Relaxed structures: R3m NiS(11-20) on I4/mmm Bi2O2Se(101)

6 cells of NiS(11-20) on 4 of Bi2O2Se(101), with [1-10-4] along [1-1-1]; the film is strained by +0.0% and −2.6% in the plane and +1.1% along its normal. The learned potential PET-MAD placed the film on the substrate, for up to three pairs of terminations. DFT then relaxed up to 6 Å on each side of the interface, with the rest of the substrate held and the rest of the film rigid, and the same atoms of each slab alone.

The interface (48 Bi, 54 Ni, 48 O, 54 S and 24 Se atoms), relaxed in r2SCAN+rVV10:
228
Lattice="1.9422 6.4131 0 -13.5957 6.4131 0 0 0 50.4" pbc="T T F"
Bi -0.015 1.358 6.931
Bi -9.727 7.771 6.931
Bi -5.842 7.771 6.931
Bi -1.958 7.771 6.931
O -1.944 2.593 7.107
O -11.655 9.007 7.107
O -7.77 9.007 7.107
O -3.886 9.007 7.107
Se -11.648 5.836 8.031
Se -7.763 5.836 8.031
Se -3.879 5.837 8.031
Se 0.006 5.836 8.031
O -3.885 2.232 8.91
O -0.001 2.232 8.91
O -9.712 8.645 8.91
O -5.827 8.645 8.91
Bi -5.829 3.426 9.119
Bi -1.945 3.426 9.119
Bi -11.656 9.839 9.119
Bi -7.772 9.839 9.119
Bi -0.001 0.46 10.505
Bi -9.712 6.873 10.505
Bi -5.828 6.873 10.505
Bi -1.943 6.873 10.505
O -1.942 1.754 10.79
O -11.653 8.167 10.79
O -7.769 8.167 10.79
O -3.884 8.167 10.79
Se -7.769 4.706 11.711
Se -3.884 4.706 11.711
Se 0 4.706 11.711
Se -9.711 11.119 11.711
O 0 1.205 12.636
O -9.711 7.618 12.636
O -5.827 7.618 12.636
O -1.942 7.618 12.636
Bi -1.942 2.407 13.018
Bi -11.653 8.82 13.018
Bi -7.769 8.82 13.018
Bi -3.884 8.82 13.018
Bi -9.711 5.828 14.106
Bi -5.827 5.828 14.106
Bi -1.942 5.828 14.106
Bi -11.653 12.241 14.106
O -11.653 7.03 14.488
O -7.769 7.03 14.488
O -3.884 7.03 14.488
O 0 7.03 14.488
Se -3.884 3.529 15.413
Se 0 3.529 15.413
Se -9.711 9.942 15.413
Se -5.827 9.942 15.413
O 0 0.029 16.339
O -9.711 6.442 16.339
O -5.827 6.442 16.339
O -1.942 6.442 16.339
Bi -1.942 1.231 16.721
Bi -11.653 7.644 16.721
Bi -7.769 7.644 16.721
Bi -3.884 7.644 16.721
Bi -9.711 4.652 17.808
Bi -5.827 4.652 17.808
Bi -1.942 4.652 17.808
Bi -11.653 11.065 17.808
O -11.653 5.854 18.19
O -7.769 5.854 18.19
O -3.884 5.854 18.19
O 0 5.853 18.19
Se -3.884 2.353 19.115
Se 0 2.353 19.115
Se -9.711 8.766 19.115
Se -5.827 8.766 19.115
O -9.711 5.265 20.041
O -5.827 5.265 20.041
O -1.942 5.265 20.041
O -11.653 11.678 20.041
Bi -11.653 6.467 20.423
Bi -7.769 6.467 20.423
Bi -3.884 6.467 20.423
Bi 0 6.467 20.423
Bi -5.827 3.475 21.51
Bi -1.942 3.475 21.51
Bi -11.653 9.888 21.51
Bi -7.769 9.888 21.51
O -7.769 4.677 21.892
O -3.884 4.677 21.892
O 0 4.677 21.892
O -9.711 11.09 21.892
Se -0.002 1.149 22.772
Se -9.719 7.57 22.773
Se -5.834 7.572 22.76
Se -1.944 7.567 22.758
O -5.845 4.132 23.727
O -1.943 4.113 23.73
O -11.65 10.518 23.74
O -7.785 10.532 23.744
Bi -7.777 5.398 24.026
Bi -3.879 5.389 24.023
Bi 0.004 5.366 24.043
Bi -9.73 11.791 24.042
Bi -1.965 2.421 25.388
Bi -11.657 8.829 25.443
Bi -7.787 8.869 25.418
Bi -3.919 8.851 25.373
O -3.899 3.601 25.545
O -0.01 3.586 25.587
O -9.729 10.036 25.632
O -5.844 10.045 25.582
Se -1.926 6.4 26.494
Se 1.934 6.384 26.546
Se -5.826 6.457 26.51
Se -9.755 6.437 26.581
O -5.855 3.237 27.369
O -1.977 3.221 27.393
O -11.675 9.64 27.438
O -7.761 9.679 27.409
Bi -0.058 4.441 27.62
Bi -7.787 4.489 27.617
Bi -3.926 4.504 27.557
Bi -9.756 10.882 27.666
S -12.097 7.24 30.163
S -9.225 8.328 30.211
S -6.272 9.334 30.236
S -5.395 4.083 30.341
S -2.407 5.124 30.263
S 0.466 6.268 30.292
Ni -10.126 6.424 30.747
Ni -3.363 3.239 30.848
Ni -0.4 4.307 30.773
Ni -7.249 7.483 30.793
Ni -4.297 8.533 30.811
Ni -11.132 11.81 30.797
S -9.242 11.244 31.741
S -1.449 2.71 31.754
S -8.282 5.884 31.81
S -5.37 6.961 31.813
S -2.432 8.036 31.833
S -12.145 10.178 31.789
Ni -7.29 3.971 32.031
Ni -1.444 6.129 32.041
Ni -11.187 8.248 31.998
Ni -8.322 9.315 32.031
Ni -0.518 0.796 32.075
Ni -4.42 5.054 32.099
Ni -0.82 4.181 33.311
Ni -10.533 6.312 33.29
Ni -7.611 7.403 33.318
Ni -4.727 8.457 33.335
Ni -11.491 11.681 33.327
Ni -3.738 3.13 33.361
S -5.724 4.059 33.624
S -2.794 5.158 33.602
S 0.124 6.205 33.611
S -12.501 7.298 33.584
S -9.606 8.34 33.586
S -6.705 9.44 33.577
S -3.785 1.919 35.19
S -0.87 2.985 35.173
S -10.584 5.124 35.168
S -7.671 6.198 35.177
S -4.76 7.263 35.183
S -11.551 10.471 35.178
Ni -1.808 0.928 35.527
Ni -8.605 4.134 35.527
Ni -5.692 5.203 35.527
Ni -2.779 6.272 35.527
Ni -12.49 8.41 35.527
Ni -9.576 9.479 35.527
S 0.099 0.462 36.788
Ni -2.57 2.903 36.788
S -6.699 3.668 36.788
Ni 0.344 3.972 36.788
S -3.785 4.737 36.788
S -0.872 5.806 36.788
Ni -9.368 6.109 36.788
Ni -6.454 7.178 36.788
S -10.583 7.944 36.788
Ni -3.541 8.247 36.788
S -7.67 9.013 36.788
Ni -10.339 11.454 36.788
Ni -1.809 0.928 38.051
Ni -8.606 4.135 38.051
Ni -5.693 5.204 38.051
Ni -2.78 6.272 38.051
Ni -12.491 8.41 38.051
Ni -9.578 9.479 38.051
S -3.782 1.919 38.401
S -0.869 2.988 38.401
S -10.58 5.126 38.401
S -7.667 6.195 38.401
S -4.753 7.264 38.401
S -11.551 10.47 38.401
S -5.693 4.107 39.994
S -2.78 5.176 39.994
S 0.133 6.245 39.994
S -12.491 7.314 39.994
S -9.578 8.383 39.994
S -6.665 9.452 39.994
Ni -3.78 3.123 40.208
Ni -0.867 4.192 40.208
Ni -10.578 6.33 40.208
Ni -7.664 7.398 40.208
Ni -4.751 8.467 40.208
Ni -11.549 11.674 40.208
Ni -0.445 0.766 41.556
Ni -7.243 3.973 41.556
Ni -4.33 5.042 41.556
Ni -1.416 6.111 41.556
Ni -11.127 8.248 41.556
Ni -8.214 9.317 41.556
S -1.158 2.747 41.859
S -7.956 5.954 41.859
S -5.043 7.023 41.859
S -2.13 8.091 41.859
S -11.841 10.229 41.859
S -8.927 11.298 41.859
Ni -3.019 3.31 42.748
Ni -0.106 4.379 42.748
Ni -9.817 6.517 42.748
Ni -6.904 7.586 42.748
Ni -3.99 8.655 42.748
Ni -10.788 11.861 42.748
S -4.958 4.051 43.453
S -2.045 5.12 43.453
S 0.868 6.189 43.453
S -11.756 7.258 43.453
S -8.843 8.326 43.453
S -5.929 9.395 43.453

The strained slab of R3m NiS(11-20) alone (54 Ni and 54 S atoms), relaxed in r2SCAN+rVV10:
108
Lattice="1.9422 6.4131 0 -13.5957 6.4131 0 0 0 26.88" pbc="T T F"
S -5.327 4.009 6.819
S -2.412 5.077 6.817
S 0.5 6.147 6.819
S -12.123 7.215 6.817
S -9.212 8.285 6.819
S -6.297 9.353 6.817
Ni -3.37 3.232 7.45
Ni -0.456 4.299 7.449
Ni -10.167 6.437 7.45
Ni -4.341 8.575 7.449
Ni -7.255 7.507 7.45
Ni -11.139 11.782 7.45
S -1.505 2.675 8.391
S -8.303 5.881 8.393
S -5.39 6.95 8.391
S -2.476 8.019 8.392
S -12.188 10.157 8.393
S -9.274 11.226 8.392
Ni -0.687 0.717 8.692
Ni -7.483 3.924 8.691
Ni -4.573 4.992 8.693
Ni -1.656 6.061 8.691
Ni -11.367 8.199 8.691
Ni -8.457 9.268 8.693
Ni -3.944 3.074 9.993
Ni -1.032 4.142 9.993
Ni -10.743 6.28 9.993
Ni -7.828 7.35 9.993
Ni -4.917 8.418 9.993
Ni -11.713 11.626 9.993
S -5.915 4.029 10.239
S -3.002 5.1 10.237
S -0.088 6.167 10.239
S -12.713 7.238 10.238
S -9.799 8.305 10.239
S -6.886 9.376 10.238
S -1.092 2.927 11.827
S -7.889 6.133 11.827
S -4.976 7.202 11.827
S -2.062 8.271 11.827
S -11.774 10.409 11.827
S -8.861 11.477 11.827
Ni -5.919 5.143 12.178
Ni -3.005 6.212 12.178
Ni -0.092 7.281 12.178
Ni -12.716 8.35 12.178
Ni -9.803 9.419 12.178
Ni -6.89 10.488 12.178
S -0.127 0.402 13.439
Ni -2.796 2.843 13.439
S -6.925 3.608 13.439
Ni 0.117 3.912 13.439
S -4.012 4.677 13.439
S -1.099 5.746 13.439
Ni -9.594 6.049 13.439
Ni -6.681 7.118 13.439
S -10.81 7.884 13.439
Ni -3.768 8.187 13.439
S -7.896 8.953 13.439
Ni -10.565 11.394 13.439
Ni -5.92 5.144 14.702
Ni -3.006 6.212 14.702
Ni -0.093 7.281 14.702
Ni -12.717 8.35 14.702
Ni -9.804 9.419 14.702
Ni -6.891 10.488 14.702
S -1.096 2.928 15.052
S -7.893 6.135 15.052
S -4.98 7.204 15.052
S -2.067 8.273 15.052
S -11.778 10.41 15.052
S -8.864 11.479 15.052
S -5.92 4.047 16.645
S -3.007 5.116 16.645
S -0.093 6.185 16.645
S -12.718 7.254 16.645
S -9.805 8.323 16.645
S -6.891 9.392 16.645
Ni -4.007 3.063 16.859
Ni -1.093 4.132 16.859
Ni -10.804 6.27 16.859
Ni -7.891 7.338 16.859
Ni -4.978 8.407 16.859
Ni -11.776 11.614 16.859
Ni -0.672 0.706 18.207
Ni -7.47 3.913 18.207
Ni -4.556 4.982 18.207
Ni -1.643 6.051 18.207
Ni -11.354 8.188 18.207
Ni -8.441 9.257 18.207
S -1.385 2.687 18.511
S -8.183 5.894 18.511
S -5.269 6.963 18.511
S -2.356 8.031 18.511
S -12.067 10.169 18.511
S -9.154 11.238 18.511
Ni -3.246 3.25 19.399
Ni -0.332 4.319 19.399
Ni -10.044 6.457 19.399
Ni -7.13 7.526 19.399
Ni -4.217 8.595 19.399
Ni -11.015 11.801 19.399
S -5.185 3.991 20.104
S -2.272 5.06 20.104
S 0.642 6.129 20.104
S -11.983 7.198 20.104
S -9.069 8.267 20.104
S -6.156 9.335 20.104

The interface (48 Bi, 54 Ni, 48 O, 54 S and 24 Se atoms), relaxed in r2SCAN+rVV10:
228
Lattice="1.9422 6.4131 0 -13.5957 6.4131 0 0 0 50.4" pbc="T T F"
Bi -0.015 1.358 7.072
Bi -9.727 7.771 7.072
Bi -5.842 7.771 7.072
Bi -1.958 7.771 7.072
O -1.944 2.593 7.249
O -11.655 9.007 7.249
O -7.77 9.007 7.249
O -3.886 9.007 7.249
Se -11.648 5.836 8.172
Se -7.763 5.836 8.172
Se -3.879 5.837 8.172
Se 0.006 5.836 8.172
O -3.885 2.232 9.052
O -0.001 2.232 9.052
O -9.712 8.645 9.052
O -5.827 8.645 9.052
Bi -5.829 3.426 9.261
Bi -1.945 3.426 9.261
Bi -11.656 9.839 9.261
Bi -7.772 9.839 9.261
Bi -0.001 0.46 10.647
Bi -9.712 6.873 10.647
Bi -5.828 6.873 10.647
Bi -1.943 6.873 10.647
O -1.942 1.754 10.932
O -11.653 8.167 10.932
O -7.769 8.167 10.932
O -3.884 8.167 10.932
Se -7.769 4.706 11.852
Se -3.884 4.706 11.852
Se 0 4.706 11.852
Se -9.711 11.119 11.852
O 0 1.205 12.778
O -9.711 7.618 12.778
O -5.827 7.618 12.778
O -1.942 7.618 12.778
Bi -1.942 2.407 13.16
Bi -11.653 8.82 13.16
Bi -7.769 8.82 13.16
Bi -3.884 8.82 13.16
Bi -9.711 5.828 14.247
Bi -5.827 5.828 14.247
Bi -1.942 5.828 14.247
Bi -11.653 12.241 14.247
O -11.653 7.03 14.629
O -7.769 7.03 14.629
O -3.884 7.03 14.629
O 0 7.03 14.629
Se -3.884 3.529 15.554
Se 0 3.529 15.554
Se -9.711 9.942 15.554
Se -5.827 9.942 15.554
O 0 0.029 16.48
O -9.711 6.442 16.48
O -5.827 6.442 16.48
O -1.942 6.442 16.48
Bi -1.942 1.231 16.862
Bi -11.653 7.644 16.862
Bi -7.769 7.644 16.862
Bi -3.884 7.644 16.862
Bi -9.711 4.652 17.949
Bi -5.827 4.652 17.949
Bi -1.942 4.652 17.949
Bi -11.653 11.065 17.949
O -11.653 5.854 18.331
O -7.769 5.854 18.331
O -3.884 5.854 18.331
O 0 5.853 18.331
Se -3.884 2.353 19.256
Se 0 2.353 19.256
Se -9.711 8.766 19.256
Se -5.827 8.766 19.256
O -9.711 5.265 20.182
O -5.827 5.265 20.182
O -1.942 5.265 20.182
O -11.653 11.678 20.182
Bi -11.653 6.467 20.564
Bi -7.769 6.467 20.564
Bi -3.884 6.467 20.564
Bi 0 6.467 20.564
Bi -5.827 3.475 21.651
Bi -1.942 3.475 21.651
Bi -11.653 9.888 21.651
Bi -7.769 9.888 21.651
O -7.769 4.677 22.033
O -3.884 4.677 22.033
O 0 4.677 22.033
O -9.711 11.09 22.033
Se 0.007 1.142 22.923
Se -9.702 7.543 22.922
Se -1.953 7.553 22.915
Se -5.824 7.597 22.966
O -1.946 4.141 23.853
O -5.847 4.161 23.923
O -11.627 10.495 23.886
O -7.755 10.529 23.859
Bi -3.803 5.438 24.138
Bi -7.867 5.407 24.154
Bi 0.038 5.373 24.184
Bi -9.707 11.769 24.205
Bi -1.961 2.415 25.471
Bi -11.642 8.794 25.496
Bi -3.89 8.986 25.509
Bi -7.726 8.818 25.571
O -3.845 3.647 25.696
O 0.008 3.552 25.668
O -9.669 9.967 25.767
O -5.886 10.102 25.813
Se -9.749 6.297 26.641
Se -1.897 6.432 26.599
Se -11.598 12.759 26.671
Se -5.914 6.777 27.139
O -5.783 3.529 27.434
O -1.946 3.166 27.489
O -11.682 9.547 27.528
Bi 0.03 4.423 27.716
O -7.755 9.389 27.714
Bi -3.718 4.471 27.77
Bi -7.711 4.62 27.85
Bi -9.806 10.791 27.819
Ni -6.775 8.218 28.887
S -5.067 8.106 30.101
S -10.919 6.282 30.171
S -8.106 7.324 30.222
S -4.457 3.048 30.297
S -11.955 11.637 30.279
S -1.469 4.163 30.351
Ni -12.843 7.073 30.708
Ni -10.005 8.125 30.682
Ni -6.481 3.576 30.972
Ni -0.333 5.807 31.153
Ni -3.407 4.687 31.256
S -1.181 1.199 31.553
S -8.409 4.4 31.836
S -5.487 5.453 31.849
S -2.298 6.526 31.773
S -12.297 8.776 31.935
S -9.475 9.813 31.918
Ni -10.641 5.43 32.215
Ni -4.117 2.219 32.297
Ni -0.963 3.275 32.307
Ni -7.791 6.499 32.253
Ni -5.003 7.577 32.261
Ni -11.51 10.777 32.278
S -2.922 3.662 33.436
Ni -0.056 1.342 33.514
Ni -6.903 4.54 33.541
S 0.028 4.821 33.516
S -9.679 6.926 33.516
S -6.823 8.001 33.468
Ni -7.859 9.89 33.488
Ni -4.068 5.531 33.609
Ni -1.174 6.605 33.642
Ni -10.764 8.821 33.557
S -3.94 9.025 33.552
S -10.603 12.296 33.564
Ni -3.867 2.2 34.777
Ni -0.92 3.282 34.793
Ni -10.652 5.417 34.767
Ni -7.767 6.488 34.772
Ni -4.884 7.522 34.784
Ni -11.61 10.776 34.789
S -1.877 1.213 35.102
S -8.676 4.432 35.122
S -2.907 6.554 35.142
S -9.616 9.778 35.14
S -5.804 5.497 35.157
S -12.547 8.712 35.152
S -3.836 3.351 36.688
S -0.922 4.42 36.688
S -10.634 6.557 36.688
S -7.72 7.626 36.688
S -4.807 8.695 36.688
S -11.605 11.902 36.688
Ni -5.81 4.341 37.04
Ni -2.897 5.41 37.04
Ni 0.016 6.479 37.04
Ni -12.608 7.548 37.04
Ni -9.695 8.617 37.04
Ni -6.782 9.686 37.04
S -0.919 1.601 38.302
Ni -2.135 3.435 38.302
Ni 0.779 4.504 38.302
S -7.717 4.808 38.302
S -4.804 5.876 38.302
Ni -8.933 6.642 38.302
S -1.89 6.945 38.302
Ni -6.019 7.711 38.302
Ni -3.106 8.78 38.302
S -11.601 9.083 38.302
S -8.688 10.152 38.302
Ni -9.904 11.986 38.302
Ni -5.826 4.335 39.545
Ni -2.913 5.404 39.545
Ni 0 6.473 39.545
Ni -12.624 7.541 39.545
Ni -9.711 8.61 39.545
Ni -6.797 9.679 39.545
S -3.76 3.349 39.892
S -0.846 4.418 39.892
S -10.558 6.556 39.892
S -7.644 7.625 39.892
S -4.731 8.693 39.892
S -11.529 11.9 39.892
S -6.099 5.221 41.56
S -3.185 6.289 41.56
S -0.272 7.358 41.56
S -12.896 8.427 41.56
S -9.983 9.496 41.56
S -7.07 10.565 41.56
Ni -3.357 2.681 41.926
Ni -0.443 3.75 41.926
Ni -10.155 5.887 41.926
Ni -7.241 6.956 41.926
Ni -4.328 8.025 41.926
Ni -11.126 11.232 41.926
Ni -0.375 0.499 42.581
Ni -7.173 3.705 42.581
Ni -4.26 4.774 42.581
Ni -1.346 5.843 42.581
Ni -11.057 7.981 42.581
Ni -8.144 9.05 42.581
S -5.184 2.897 43.348
S -2.271 3.966 43.348
S 0.642 5.035 43.348
S -11.982 6.104 43.348
S -9.069 7.173 43.348
S -6.155 8.242 43.348

The strained slab of R3m NiS(11-20) alone (54 Ni and 54 S atoms), relaxed in r2SCAN+rVV10:
108
Lattice="1.9422 6.4131 0 -13.5957 6.4131 0 0 0 26.88" pbc="T T F"
S -4.141 3.013 6.945
S -1.18 4.096 6.865
S -10.893 6.234 6.865
S -8.028 7.29 6.945
S -5.068 8.374 6.867
S -11.91 11.564 6.947
Ni -3.127 4.838 7.41
Ni -12.839 6.976 7.411
Ni -7.017 9.115 7.412
Ni -6.029 3.563 7.928
Ni -0.203 5.697 7.93
Ni -9.917 7.835 7.929
S -1.101 1.168 8.319
S -4.983 5.444 8.318
S -8.872 9.72 8.322
S -8.07 4.407 8.464
S -2.248 6.545 8.468
S -11.962 8.684 8.471
Ni -1.051 3.265 8.916
Ni -10.77 5.403 8.916
Ni -4.934 7.54 8.916
Ni -3.905 2.217 8.978
Ni -7.788 6.491 8.977
Ni -11.667 10.768 8.979
Ni 0.09 1.334 10.169
S -2.842 3.658 10.211
S 0.036 4.734 10.155
Ni -3.794 5.608 10.169
S -9.677 6.871 10.153
S -6.727 7.934 10.21
S -3.849 9.009 10.159
Ni -7.679 9.883 10.17
S -10.612 12.211 10.218
Ni -6.965 4.405 10.334
Ni -1.137 6.543 10.335
Ni -10.847 8.681 10.334
Ni -0.935 3.214 11.435
Ni -10.645 5.351 11.435
Ni -4.82 7.488 11.435
Ni -3.795 2.171 11.47
Ni -7.677 6.446 11.47
Ni -11.564 10.721 11.472
S -1.815 1.123 11.758
S -5.698 5.397 11.756
S -9.583 9.673 11.758
S -8.677 4.439 11.869
S -2.851 6.576 11.87
S -12.562 8.714 11.87
S -3.788 3.303 13.363
S -0.875 4.371 13.363
S -10.586 6.509 13.363
S -7.673 7.578 13.363
S -4.76 8.647 13.363
S -11.557 11.853 13.363
Ni -5.763 4.293 13.715
Ni -2.85 5.362 13.715
Ni 0.064 6.431 13.715
Ni -12.561 7.5 13.715
Ni -9.647 8.569 13.715
Ni -6.734 9.637 13.715
S -0.872 1.553 14.977
Ni -2.087 3.387 14.977
Ni 0.826 4.456 14.977
S -7.67 4.759 14.977
S -4.756 5.828 14.977
Ni -8.885 6.594 14.977
S -1.843 6.897 14.977
Ni -5.972 7.663 14.977
Ni -3.058 8.731 14.977
S -11.554 9.035 14.977
S -8.641 10.104 14.977
Ni -9.856 11.938 14.977
Ni -5.779 4.287 16.22
Ni -2.865 5.356 16.22
Ni 0.048 6.424 16.22
Ni -12.577 7.493 16.22
Ni -9.663 8.562 16.22
Ni -6.75 9.631 16.22
S -3.712 3.301 16.567
S -0.799 4.37 16.567
S -10.51 6.507 16.567
S -7.597 7.576 16.567
S -4.683 8.645 16.567
S -11.481 11.852 16.567
S -6.051 5.172 18.236
S -3.138 6.241 18.236
S -0.225 7.31 18.236
S -12.849 8.379 18.236
S -9.936 9.448 18.236
S -7.022 10.517 18.236
Ni -3.309 2.633 18.601
Ni -0.396 3.701 18.601
Ni -10.107 5.839 18.601
Ni -7.194 6.908 18.601
Ni -4.28 7.977 18.601
Ni -11.078 11.184 18.601
Ni -0.328 0.45 19.256
Ni -7.126 3.657 19.256
Ni -4.212 4.726 19.256
Ni -1.299 5.795 19.256
Ni -11.01 7.932 19.256
Ni -8.097 9.001 19.256
S -5.137 2.849 20.023
S -2.224 3.918 20.023
S 0.69 4.987 20.023
S -11.935 6.056 20.023
S -9.021 7.125 20.023
S -6.108 8.193 20.023

The interface (48 Bi, 54 Ni, 48 O, 54 S and 24 Se atoms), relaxed in r2SCAN+rVV10:
228
Lattice="1.9422 6.4131 0 -13.5957 6.4131 0 0 0 50.4" pbc="T T F"
Bi -0.015 1.358 7.109
Bi -9.727 7.771 7.109
Bi -5.842 7.771 7.109
Bi -1.958 7.771 7.109
O -1.944 2.593 7.285
O -11.655 9.007 7.285
O -7.77 9.007 7.285
O -3.886 9.007 7.285
Se -11.648 5.836 8.209
Se -7.763 5.836 8.209
Se -3.879 5.837 8.209
Se 0.006 5.836 8.209
O -3.885 2.232 9.088
O -0.001 2.232 9.088
O -9.712 8.645 9.088
O -5.827 8.645 9.088
Bi -5.829 3.426 9.297
Bi -1.945 3.426 9.297
Bi -11.656 9.839 9.297
Bi -7.772 9.839 9.297
Bi -0.001 0.46 10.683
Bi -9.712 6.873 10.683
Bi -5.828 6.873 10.683
Bi -1.943 6.873 10.683
O -1.942 1.754 10.968
O -11.653 8.167 10.968
O -7.769 8.167 10.968
O -3.884 8.167 10.968
Se -7.769 4.706 11.889
Se -3.884 4.706 11.889
Se 0 4.706 11.889
Se -9.711 11.119 11.889
O 0 1.205 12.815
O -9.711 7.618 12.815
O -5.827 7.618 12.815
O -1.942 7.618 12.815
Bi -1.942 2.407 13.197
Bi -11.653 8.82 13.197
Bi -7.769 8.82 13.197
Bi -3.884 8.82 13.197
Bi -9.711 5.828 14.284
Bi -5.827 5.828 14.284
Bi -1.942 5.828 14.284
Bi -11.653 12.241 14.284
O -11.653 7.03 14.665
O -7.769 7.03 14.665
O -3.884 7.03 14.665
O 0 7.03 14.665
Se -3.884 3.529 15.591
Se 0 3.529 15.591
Se -9.711 9.942 15.591
Se -5.827 9.942 15.591
O 0 0.029 16.517
O -9.711 6.442 16.517
O -5.827 6.442 16.517
O -1.942 6.442 16.517
Bi -1.942 1.231 16.898
Bi -11.653 7.644 16.898
Bi -7.769 7.644 16.898
Bi -3.884 7.644 16.898
Bi -9.711 4.652 17.986
Bi -5.827 4.652 17.986
Bi -1.942 4.652 17.986
Bi -11.653 11.065 17.986
O -11.653 5.854 18.368
O -7.769 5.854 18.368
O -3.884 5.854 18.368
O 0 5.853 18.368
Se -3.884 2.353 19.293
Se 0 2.353 19.293
Se -9.711 8.766 19.293
Se -5.827 8.766 19.293
O -9.711 5.265 20.219
O -5.827 5.265 20.219
O -1.942 5.265 20.219
O -11.653 11.678 20.219
Bi -11.653 6.467 20.601
Bi -7.769 6.467 20.601
Bi -3.884 6.467 20.601
Bi 0 6.467 20.601
Bi -5.827 3.475 21.688
Bi -1.942 3.475 21.688
Bi -11.653 9.888 21.688
Bi -7.769 9.888 21.688
O -7.769 4.677 22.07
O -3.884 4.677 22.07
O 0 4.677 22.07
O -9.711 11.09 22.07
Se 0.007 1.155 22.943
Se -1.935 7.576 22.946
Se -9.702 7.566 22.952
Se -5.821 7.574 22.952
O -5.826 4.132 23.92
O -1.938 4.137 23.91
O -11.637 10.532 23.911
O -7.761 10.526 23.917
Bi -7.798 5.396 24.212
Bi -3.892 5.414 24.194
Bi 0.02 5.388 24.196
Bi -9.707 11.791 24.216
Bi -1.945 2.457 25.552
Bi -11.637 8.842 25.608
Bi -7.75 8.853 25.636
Bi -3.883 8.887 25.569
O 0.019 3.606 25.736
O -3.873 3.647 25.757
O -9.693 10.033 25.797
O -5.828 10.046 25.794
Se -13.53 6.428 26.696
Se -9.691 6.41 26.711
Se -5.832 6.466 26.739
Se -1.908 6.479 26.717
O -5.799 3.301 27.556
O -1.944 3.261 27.552
O -11.638 9.646 27.612
O -7.747 9.664 27.642
Bi -0.006 4.524 27.744
Bi -7.745 4.488 27.836
Bi -3.863 4.523 27.773
Bi -9.712 10.9 27.82
S -8.07 7.266 30.239
S -11.019 6.643 30.264
S -5.259 8.682 30.267
S -4.237 2.909 30.35
S -1.373 4.354 30.429
S -11.95 11.613 30.387
Ni -10.782 9.918 30.722
Ni -6.892 5.641 30.789
Ni -1.013 7.739 30.777
Ni -9.428 5.323 30.94
Ni -3.624 7.404 30.9
Ni 0.244 3.074 31.071
Ni -9.736 7.904 31.525
Ni -7.1 8.857 31.543
Ni -5.963 3.539 31.568
Ni -3.24 4.58 31.619
Ni -0.118 5.687 31.638
Ni -12.828 6.783 31.585
S -4.991 5.875 31.791
S -8.868 10.173 31.759
S -1.092 1.513 31.888
S -7.891 4.369 32.177
S -2.065 6.541 32.182
S -11.693 8.667 32.205
S -3.139 3.471 33.586
S -0.162 4.531 33.605
S -9.866 6.675 33.574
S -7.025 7.748 33.559
S -4.069 8.815 33.594
S -10.881 12.041 33.58
Ni -1.119 2.498 33.923
Ni -5.007 6.781 33.9
Ni -8.879 11.056 33.892
Ni -7.9 5.68 33.985
Ni -2.085 7.821 33.992
Ni -11.77 9.969 33.996
Ni -4.799 3.387 35.21
Ni -1.88 4.444 35.207
S -5.98 5.235 35.167
Ni 1.036 5.528 35.214
S -3.099 6.282 35.227
Ni -11.579 6.582 35.206
S -0.161 7.368 35.188
Ni -8.676 7.661 35.205
S -12.8 8.423 35.229
Ni -5.771 8.716 35.197
S -9.853 9.512 35.169
S -6.982 10.559 35.226
Ni -1.117 2.479 36.468
Ni -7.915 5.685 36.468
Ni -5.001 6.754 36.468
Ni -2.088 7.823 36.468
Ni -11.799 9.961 36.468
Ni -8.886 11.03 36.468
S -3.091 3.47 36.818
S -0.177 4.539 36.818
S -9.889 6.676 36.818
S -6.975 7.745 36.818
S -4.062 8.814 36.818
S -10.86 12.021 36.818
S -1.148 1.331 38.381
S -7.946 4.538 38.381
S -5.033 5.607 38.381
S -2.119 6.676 38.381
S -11.831 8.813 38.381
S -8.917 9.882 38.381
Ni -5.946 3.568 38.735
Ni -3.033 4.637 38.735
Ni -0.12 5.706 38.735
Ni -12.744 6.775 38.735
Ni -9.831 7.843 38.735
Ni -6.917 8.912 38.735
Ni -0.007 2.278 40
S -3.998 3.111 39.961
S -1.085 4.18 39.961
Ni -6.805 5.484 40
S -10.796 6.317 39.961
Ni -3.892 6.553 40
S -7.883 7.386 39.961
Ni -0.978 7.622 40
S -4.969 8.455 39.961
Ni -10.69 9.76 40
Ni -7.776 10.829 40
S -11.767 11.662 39.961
Ni -5.834 3.501 41.27
Ni -2.921 4.569 41.27
Ni -0.008 5.638 41.27
Ni -12.632 6.707 41.27
Ni -9.719 7.776 41.27
Ni -6.805 8.845 41.27
S -1.384 1.316 41.664
S -8.182 4.523 41.664
S -5.269 5.592 41.664
S -2.355 6.661 41.664
S -12.066 8.798 41.664
S -9.153 9.867 41.664
Ni -3.353 2.021 42.583
Ni -0.439 3.09 42.583
Ni -10.151 5.228 42.583
Ni -7.237 6.297 42.583
Ni -4.324 7.366 42.583
Ni -11.122 10.572 42.583
S -5.284 2.693 43.277
S -2.371 3.762 43.277
S 0.542 4.831 43.277
S -12.082 5.9 43.277
S -9.169 6.969 43.277
S -6.255 8.038 43.277
